Relaxed structures from a DFT study of the gas-phase ligand exchange HfI4 + AlH3 → HfHI3 + AlH2I

They can include metastable forms and fragments. Learned potentials proposed many of the starting structures.

A free molecule (1 H, 1 Hf and 3 I atoms, singlet), relaxed in ωB97X-D3(BJ):
5
pbc="F F F"
Hf -0.025 0.043 -0.03
H -0.799 1.397 -0.971
I -2.03 -1.433 0.857
I 1.517 -1.225 -1.763
I 1.336 1.218 1.907

An intermediate (1 Al, 3 H, 1 Hf and 4 I atoms, singlet), relaxed in ωB97X-D3(BJ):
9
pbc="F F F"
Hf -0.659 -0.071 -0.782
I 1.138 -2.174 0.347
I -1.659 2.392 -0.845
I -2.781 -1.638 -0.425
I 0.381 -0.423 -3.208
Al 1.093 0.173 1.32
H 1.95 0.684 2.521
H 1.102 0.847 -0.196
H -0.565 0.21 1.267

An intermediate (1 Al, 3 H, 1 Hf and 4 I atoms, singlet), relaxed in ωB97X-D3(BJ):
9
pbc="F F F"
Hf -0.704 -1 -0.484
I -3.017 0.268 -0.645
I 0.577 -1.196 -2.787
I -1.418 -3.518 0.034
I 0.769 -0.912 1.884
Al 1.018 1.444 0.71
H 2.502 1.559 0.192
H 0.04 0.864 -0.493
H 0.232 2.492 1.587
